Relaxed surfaces of La2MgSnO6 (P21/c)

Miller indices refer to the conventional cell with roughly a = 5.6 Å, b = 5.7 Å, c = 9.8 Å, beta = 125.1°. A slab's termination, or an adsorbate's site, needn't be the most stable one. Unless it was free, the lattice is the bulk crystal's, which may come from another functional.

A (010) slab (8 La, 4 Mg, 24 O and 4 Sn atoms), relaxed in r2SCAN:
40
Lattice="5.6399 0 0 0.0195 8.0322 0 0 0 26.643" pbc="T T F"
O 3.864 3.884 8.037
O 3.722 0.112 8.133
O 0.526 2.017 8.785
La 2.981 6.118 8.774
Mg 5.514 0.1 9.093
La 2.874 1.97 9.143
Sn 5.56 3.926 9.082
O 5.362 6.011 9.095
O 1.665 4.365 10.048
O 1.676 7.674 10.169
O 4.536 0.356 10.817
O 4.558 3.638 10.802
La 0.125 6.033 11.596
O 2.32 2.001 11.71
Mg 2.833 3.985 11.845
Sn 2.819 0.025 11.869
O 3.324 6.036 11.931
La 5.61 1.995 12.213
O 1.151 4.387 13.047
O 1.192 7.657 13.04
O 3.962 0.37 13.596
O 4.002 3.641 13.603
La 2.8 6.011 14.43
O 0.494 2.02 14.712
Sn 5.649 4.041 14.774
Mg 0.023 8.001 14.798
O 5.149 6.017 14.933
La 2.936 2.017 15.047
O 1.726 4.372 15.826
O 1.748 7.655 15.841
O 4.487 3.658 16.474
O 4.475 0.349 16.595
O 2.532 1.995 17.548
Mg 2.704 4.116 17.55
La 0.064 5.986 17.5
Sn 2.75 7.942 17.561
La 0.151 2.102 17.869
O 3.355 6.033 17.858
O 0.912 4.128 18.51
O 1.054 7.9 18.606

A (11-3) slab (16 La, 8 Mg, 48 O and 8 Sn atoms), relaxed in r2SCAN:
80
Lattice="8.0417 0 0 0.1445 11.3554 0 0 0 26.6314" pbc="T T F"
O 3.938 7.542 8.014
O 3.876 1.904 8.061
O 7.997 3.719 8.107
O 0.219 9.399 8.161
O 6.07 0.192 8.673
La 6.149 2.743 8.899
La 1.92 2.867 8.987
La 6.355 8.57 9.024
Sn 4.106 0.202 9.095
O 2.164 5.295 9.112
Mg 8.096 5.492 9.112
Sn 4.135 5.889 9.076
O 6.176 6.122 9.052
La 2.171 8.669 9.113
Mg 8.152 11.174 9.15
O 2.2 11.312 9.317
O 4.4 9.712 9.968
O 4.546 4.13 10.1
O 7.911 1.667 10.17
O 0.428 7.323 10.19
O 3.88 6.828 10.846
O 7.733 10.138 10.792
O 4.278 1.134 10.869
O 7.874 4.57 10.881
O 2.084 2.974 11.424
La 2.028 5.577 11.753
La 5.944 5.618 11.823
O 2.148 9.037 11.799
La 2.235 0.074 11.929
Sn 0.095 2.823 11.903
Mg 4.087 2.866 11.892
Sn 0.152 8.497 11.888
Mg 4.157 8.554 11.874
O 6.18 8.034 11.955
La 6.164 0.147 12.06
O 6.119 2.764 12.325
O 0.34 1.082 12.963
O 3.871 4.594 12.992
O 4.471 10.262 13.002
O 0.613 6.908 13.103
O 3.604 1.617 13.528
O 0.346 3.932 13.639
O 7.932 9.619 13.63
O 3.877 7.444 13.668
O 6.139 5.761 14.306
La 6.094 8.379 14.571
Sn 4.065 0.029 14.743
O 6.079 0.491 14.676
Mg 0.13 5.659 14.739
Sn 4.122 5.703 14.729
La 1.982 8.452 14.702
La 6.315 2.908 14.808
O 2.214 10.844 14.833
Mg 0.205 11.327 14.757
La 2.189 2.949 14.879
O 2.133 5.552 15.208
O 0.337 1.698 15.785
O 4.385 3.956 15.75
O 7.981 7.392 15.763
O 4.67 9.743 15.839
O 3.789 1.202 16.442
O 7.713 4.396 16.532
O 4.348 6.859 16.462
O 8.003 10.169 16.663
O 2.162 8.569 17.315
Mg 4.162 3.034 17.52
O 2.053 3.231 17.519
Sn 0.111 8.323 17.536
Mg 4.251 8.707 17.481
La 2.191 11.212 17.519
O 6.083 2.404 17.579
Sn 0.082 2.637 17.556
La 2.297 5.658 17.644
La 6.048 11.311 17.608
La 6.11 5.783 17.732
O 6.188 8.334 17.958
O 4.262 4.807 18.525
O 4.143 10.482 18.47
O 0.279 0.984 18.617
O 0.341 6.622 18.571

A (111) slab (16 La, 8 Mg, 48 O and 8 Sn atoms), relaxed in r2SCAN:
80
Lattice="8.0417 0 0 -0.1171 11.3751 0 0 0 26.6487" pbc="T T F"
O 7.957 4.672 8.028
O 0.08 10.41 8.085
O 4.072 0.81 8.183
O 3.926 6.535 8.163
O 6.089 8.338 8.67
La 6.004 5.837 8.891
La 6.16 0.02 9.038
La 2.034 5.72 9.01
O 6.182 2.444 9.065
Mg 4.116 2.606 9.113
Sn 0.083 3.014 9.12
O 2.144 3.249 9.14
Mg 4.113 8.328 9.13
Sn -0.024 8.713 9.131
La 2.164 11.258 9.125
O 2.04 8.605 9.322
O 7.97 6.861 10.029
O 0.444 1.218 10.057
O 4.287 10.179 10.167
O 4.56 4.444 10.261
O 7.661 9.723 10.816
O 3.862 1.69 10.876
O 7.901 3.944 10.896
O 4.308 7.394 10.874
O 2.122 5.593 11.428
La 5.951 2.908 11.839
La 2.032 2.964 11.783
O 2.055 10.878 11.848
Mg 0.148 0.018 11.868
O 6.16 0.48 11.92
Mg 0.113 5.708 11.887
Sn 4.12 5.659 11.913
Sn 4.052 11.331 11.908
La 2.257 8.462 11.955
La 6.179 8.401 12.059
O 6.128 5.776 12.355
O 3.875 3.955 13.022
O 0.345 7.474 12.967
O 4.387 9.642 13.024
O 0.602 1.63 13.11
O 3.657 6.875 13.539
O 0.383 4.55 13.627
O 7.796 10.238 13.625
O 3.913 1.03 13.682
O 6.172 2.728 14.294
La 6.121 0.104 14.59
La 2.001 0.043 14.693
Sn 0.138 2.846 14.736
O 6.14 8.025 14.728
Sn 0.089 8.549 14.741
Mg 4.145 2.797 14.761
La 6.349 5.597 14.81
Mg 4.11 8.486 14.781
O 2.086 9.002 14.8
La 2.226 5.541 14.865
O 2.136 2.912 15.221
O 7.992 1.11 15.775
O 4.399 4.56 15.753
O 0.396 6.814 15.772
O 4.522 10.157 15.832
O 7.74 4.06 16.387
O 7.896 9.701 16.482
O 4.33 1.644 16.619
O 3.814 7.287 16.592
O 2.102 11.274 17.327
Mg 0.145 0.177 17.519
O 2.114 5.256 17.509
Sn 4.176 5.491 17.529
Mg 0.142 5.899 17.536
La 1.977 8.621 17.524
Sn 4.165 11.167 17.518
La 2.224 2.785 17.638
O 6.118 6.06 17.584
La 6.139 8.484 17.61
La 6.296 2.667 17.758
O 6.211 0.166 17.979
O 0.332 1.97 18.486
O 0.186 7.695 18.466
O 4.343 3.832 18.62
O 4.061 9.47 18.564

A (10-1) slab (8 La, 4 Mg, 24 O and 4 Sn atoms), relaxed in r2SCAN:
40
Lattice="5.7324 0 0 0 8.0323 0 0 0 26.4628" pbc="T T F"
O 0.99 0.037 8.062
O 0.837 3.916 8.136
O 3.191 6.023 8.458
La 5.671 5.929 8.802
La 5.647 2.01 8.928
Mg 2.66 4.068 9.031
Sn 2.744 7.927 9.029
O 3.077 1.947 9.125
O 4.518 7.754 10.102
O 4.497 4.28 10.194
O 1.749 4.364 10.772
O 1.778 7.683 10.771
O 0.251 2.006 11.256
La 2.72 1.981 11.826
Sn 0.033 3.989 11.811
La 3.131 6.004 11.793
Mg 0.033 8.03 11.796
O 5.58 5.993 12.306
O 4.092 0.396 12.997
O 4.124 3.552 12.986
O 1.258 0.43 13.476
O 1.225 3.586 13.466
O 2.713 6.021 14.157
La 5.586 2.001 14.637
Mg 2.9 3.984 14.667
La 0.264 6.01 14.67
Sn 2.899 8.025 14.652
O 3.118 1.976 15.207
O 4.645 4.331 15.692
O 4.616 7.65 15.691
O 1.631 7.734 16.268
O 1.652 4.26 16.361
O 0.211 2.035 17.338
Sn 5.611 4.087 17.434
Mg 5.526 7.946 17.432
La 2.781 1.972 17.535
La 2.805 6.085 17.661
O 0.324 5.991 18.005
O 3.704 0.066 18.327
O 3.856 3.945 18.4
